Relaxed surfaces of CuNaMn3Se4 (P-43m)

Miller indices refer to the conventional cell with roughly a = 6.0 Å. A slab's termination, or an adsorbate's site, needn't be the most stable one. Unless it was free, the lattice is the bulk crystal's, which may come from another functional.

A (110) slab (6 Cu, 18 Mn, 6 Na and 24 Se atoms), relaxed in r2SCAN with the first 18 atoms held:
54
Lattice="8.5122 0 0 0 12.0738 0 0 0 25.5911" pbc="T T F"
Se 4.245 4.619 11.666
Se 4.245 10.656 11.666
Mn 2.128 0.003 11.786
Mn 2.128 6.04 11.786
Mn 6.384 6.034 11.786
Mn 6.384 12.071 11.786
Se 0.011 4.619 11.906
Se 0.011 10.656 11.906
Cu 0 0 13.914
Se 2.008 1.418 13.925
Se 6.504 1.418 13.903
Mn 0 3.018 13.914
Na 4.256 3.018 13.914
Cu 0 6.037 13.914
Se 2.008 7.455 13.925
Se 6.504 7.455 13.903
Mn 0 9.055 13.914
Na 4.256 9.055 13.914
Se 0.003 4.861 7.093
Se 0.003 10.898 7.093
Se 4.269 4.626 7.592
Se 4.269 10.663 7.592
Mn 2.045 5.8 7.948
Mn 2.045 11.837 7.948
Mn 6.473 5.792 7.953
Mn 6.473 11.829 7.953
Na 0.002 3.176 9.349
Na 0.002 9.212 9.349
Cu 4.26 0.023 9.633
Mn 4.263 3.082 9.622
Cu 4.26 6.06 9.633
Mn 4.263 9.119 9.622
Se 2.248 1.508 9.725
Se 2.248 7.545 9.725
Se 6.27 1.507 9.751
Se 6.27 7.544 9.751
Se 0.003 4.604 15.95
Se 0.003 10.641 15.95
Mn 2.068 0.082 16.101
Mn 6.47 0.077 16.102
Se 4.275 4.68 16.094
Mn 2.068 6.119 16.101
Mn 6.47 6.114 16.102
Se 4.275 10.717 16.094
Mn 4.294 2.799 17.715
Mn 4.294 8.836 17.715
Cu 4.262 0.203 17.836
Cu 4.262 6.24 17.836
Se 2.276 1.429 18.234
Se 2.276 7.466 18.234
Se 6.274 1.367 18.287
Na 8.505 3.049 18.295
Se 6.274 7.404 18.287
Na 8.505 9.086 18.295

A (110) slab (6 Cu, 18 Mn, 6 Na and 24 Se atoms), relaxed in r2SCAN:
54
Lattice="8.5122 0 0 0 12.0738 0 0 0 27.828" pbc="T T F"
Se 0.019 4.803 7.093
Se 4.273 4.573 7.607
Mn 2.048 5.682 8.015
Mn 6.496 5.651 8.028
Na 0.02 2.889 9.222
Na 0.001 9.589 9.361
Cu 4.277 6.142 9.519
Mn 4.245 2.943 9.642
Se 2.157 7.62 9.621
Se 2.252 1.304 9.684
Se 6.346 7.609 9.655
Se 6.256 1.384 9.78
Cu 4.26 0.288 10.292
Mn 4.252 8.729 10.451
Se 4.228 4.773 11.55
Mn 2.031 6.043 11.683
Mn 6.441 6.051 11.716
Mn 2.04 0.036 11.846
Se 8.499 4.536 11.756
Mn 6.438 0.048 11.884
Se 8.503 10.614 11.966
Se 4.235 10.659 11.964
Na 4.258 2.927 13.559
Mn 8.509 3.013 13.845
Cu 0 5.955 13.793
Se 1.982 7.451 13.792
Se 6.532 7.451 13.81
Se 1.98 1.417 14.014
Se 6.53 1.417 14.031
Mn 0.002 9.047 13.982
Cu 0 11.993 14.033
Na 4.253 8.959 14.276
Se 0.01 4.578 15.862
Se 4.277 4.624 15.868
Mn 2.073 6.087 15.943
Mn 6.473 6.074 15.981
Mn 2.069 0.017 16.109
Mn 6.483 0.01 16.141
Se 0.012 10.574 16.069
Se 4.284 10.817 16.274
Mn 4.258 2.695 17.382
Cu 4.252 6.333 17.534
Se 2.256 7.43 18.042
Se 6.26 7.349 18.138
Se 2.164 1.572 18.172
Se 6.356 1.585 18.206
Mn 4.268 8.987 18.182
Cu 4.236 0.106 18.308
Na 8.511 3.552 18.469
Na 8.492 8.932 18.605
Mn 2.017 11.689 19.801
Mn 6.465 11.722 19.813
Se 4.241 10.612 20.22
Se 8.494 10.842 20.736

A (221) slab (6 Cu, 18 Mn, 6 Na and 24 Se atoms), relaxed in r2SCAN with the first 21 atoms held:
54
Lattice="8.5122 0 0 4.2561 12.802 0 0 0 26.863" pbc="T T F"
Mn 2.128 4.983 11.423
Mn 6.384 4.989 11.425
Cu 8.512 11.387 11.424
Se 6.504 12.728 11.885
Se 10.52 12.721 11.906
Mn 4.256 1.432 12.428
Na 8.512 1.432 12.428
Se 8.501 9.382 12.847
Se 4.267 9.302 13.073
Cu 4.256 4.279 13.431
Mn 6.384 10.682 13.432
Mn 10.64 10.677 13.43
Se 2.248 5.62 13.892
Se 6.264 5.612 13.913
Mn 4.256 7.125 14.435
Na 8.512 7.125 14.435
Se 4.245 2.273 14.854
Se 8.523 2.194 15.08
Mn 2.128 3.574 15.439
Mn 6.384 3.568 15.437
Cu 4.256 9.972 15.438
Cu 8.475 0.151 7.821
Se 1.984 1.426 7.914
Se 6.483 1.435 7.941
Na 4.231 3.087 8.212
Mn 8.515 2.535 8.814
Se 4.257 10.854 8.789
Se 8.524 10.72 9.047
Mn 6.389 12.103 9.341
Mn 10.636 12.086 9.331
Se 6.498 6.967 9.904
Cu 8.521 5.857 10.019
Se 10.543 6.983 9.955
Na 4.277 8.537 10.186
Mn 8.525 8.524 10.301
Se 8.507 3.692 11.018
Se 4.265 3.591 11.08
Se 6.268 11.373 15.939
Se 10.753 11.368 15.917
Mn 8.505 0.026 16.456
Mn 10.567 9.015 16.608
Na 4.257 0.079 16.657
Mn 6.463 9.051 16.653
Se 4.256 7.896 16.946
Se 8.52 7.899 17.374
Cu 8.506 2.689 17.47
Mn 8.521 5.448 17.573
Se 2.084 4.164 17.978
Se 6.45 4.151 17.957
Na 4.274 5.734 18.711
Se 8.512 0.69 18.943
Mn 6.29 1.827 18.905
Mn 2.224 1.86 18.91
Se 4.25 0.701 19.468

A (211) slab (10 Cu, 30 Mn, 10 Na and 40 Se atoms), relaxed in r2SCAN with the first 36 atoms held:
90
Lattice="13.459 0 0 2.6918 13.2197 0 0 0 25.8832" pbc="T T F"
Se 4.6 1.152 11.017
Se 2.067 4.265 11.034
Se 12.676 7.761 11.017
Se 10.143 10.875 11.034
Mn 13.459 2.743 11.097
Mn 10.767 6.045 11.098
Mn 8.075 9.353 11.097
Mn 5.384 12.655 11.098
Se 8.859 1.739 12.334
Mn 4.038 3.286 12.328
Cu 10.767 3.289 12.327
Na 1.346 6.594 12.327
Se 3.475 8.349 12.334
Cu 5.384 9.899 12.327
Mn 12.113 9.896 12.328
Na 9.421 13.203 12.327
Se 6.008 4.903 12.465
Se 14.084 11.513 12.465
Se 12.676 2.248 13.475
Se 10.143 5.361 13.493
Se 7.292 8.858 13.475
Se 4.759 11.971 13.493
Mn 10.767 0.532 13.556
Mn 8.075 3.839 13.555
Mn 5.384 7.142 13.556
Mn 2.692 10.449 13.555
Na 1.346 1.08 14.785
Se 3.475 2.835 14.793
Cu 5.384 4.385 14.785
Mn 12.113 4.382 14.787
Na 9.421 7.69 14.785
Se 11.55 9.445 14.793
Mn 6.73 10.992 14.787
Cu 13.459 10.995 14.785
Se 14.084 5.999 14.923
Se 8.7 12.609 14.923
Se 3.301 2.717 7.472
Se 11.377 9.326 7.472
Se 14.137 5.769 7.69
Se 8.753 12.379 7.69
Na 11.097 6.185 7.806
Na 5.714 12.795 7.806
Cu 7.819 0.755 8.017
Cu 2.435 7.365 8.017
Se 10.09 0.182 8.415
Se 7.453 3.045 8.449
Se 4.706 6.792 8.415
Se 2.07 9.655 8.449
Mn 0.94 3.323 8.495
Mn 9.016 9.933 8.495
Mn 5.411 1.648 8.641
Mn 13.486 8.257 8.641
Mn 3.092 4.961 8.677
Mn 11.167 11.57 8.677
Se 0.792 0.769 9.726
Na 6.738 5.422 9.733
Se 8.867 7.379 9.726
Na 14.813 12.031 9.733
Cu 2.843 2.187 9.823
Mn 9.406 2.178 9.823
Mn 4.023 8.788 9.823
Cu 10.919 8.797 9.823
Se 11.433 3.85 9.916
Se 6.05 10.46 9.916
Se 7.347 3.332 15.94
Se 15.422 9.942 15.94
Mn 5.38 1.596 16.047
Mn 2.654 4.917 16.037
Se 4.746 6.51 15.955
Mn 13.455 8.206 16.047
Mn 10.73 11.527 16.037
Se 12.821 13.12 15.955
Mn 6.995 5.706 16.623
Mn 15.07 12.316 16.623
Se 11.435 3.804 17.194
Se 6.052 10.414 17.194
Se 0.688 0.541 17.54
Se 8.764 7.151 17.54
Na 9.216 2.01 17.618
Na 3.833 8.619 17.618
Mn 13.783 3.072 17.727
Mn 11.142 6.221 17.736
Mn 8.399 9.682 17.727
Mn 5.758 12.831 17.736
Cu 14.136 6.015 18.173
Cu 8.753 12.625 18.173
Se 2.238 4.38 18.44
Se 10.313 10.99 18.44
Se 4.746 1.241 18.453
Se 12.822 7.851 18.453
